Relaxed point defects in TiCr2 (Fd-3m)

Each is one defect in a periodic cell, named by the atoms that it adds and removes. Nearby atoms may have rearranged, and its site needn't be the most stable one. Unless it was free, the lattice is the bulk crystal's, which may come from another functional.

As in place of one Cr atom (AsCr31Ti16), relaxed in r2SCAN:
48
Lattice="-6.8229 6.8229 0 0 -6.8229 -6.8229 -6.8229 0 6.8229" pbc="T T T"
Ti -0.86 -4.262 -4.262
Ti -4.262 -0.86 -4.262
Cr -3.411 -3.411 -3.411
Cr -8.491 -1.668 -3.394
Cr -1.704 -1.704 -3.407
Cr -6.823 0 -3.411
Cr -5.155 1.668 -3.429
Ti -5.963 -2.561 -2.561
Ti -9.384 0.86 -2.561
Cr -8.491 -3.394 -1.668
Cr -1.704 -3.407 -1.704
Cr -10.217 -1.668 -1.668
Cr -3.407 -1.704 -1.704
Cr -5.112 0.002 -1.698
Cr -6.821 1.711 -1.698
Ti -4.262 -4.262 -0.86
Ti -0.858 -0.858 -0.858
Ti -7.669 -0.846 -0.846
Ti -4.267 2.556 -0.837
Cr -6.823 -3.411 0
Cr -5.112 -1.698 0.002
Cr -10.234 0 0
Cr -3.411 0 0
Cr -8.521 1.711 0.002
Cr -1.711 1.698 -0.002
Cr -6.823 3.411 0
Cr -5.125 5.112 -0.002
Ti -12.8 0.846 0.846
Ti -9.379 4.267 0.837
Ti -9.384 -2.561 0.86
Ti -5.965 0.858 0.858
Cr -5.155 -3.429 1.668
Cr -6.821 -1.698 1.711
Cr -8.521 0.002 1.711
Cr -1.711 -0.002 1.698
Cr -10.252 1.668 1.668
Cr -3.416 1.704 1.704
Cr -5.119 3.407 1.704
Cr -6.825 5.112 1.698
Ti -4.267 -0.837 2.556
Ti -7.66 2.556 2.556
Cr -6.823 0 3.411
Cr -5.119 1.704 3.407
As -10.234 3.411 3.411
Ti -9.379 0.837 4.267
Ti -12.809 4.267 4.267
Cr -5.125 -0.002 5.112
Cr -6.825 1.698 5.112
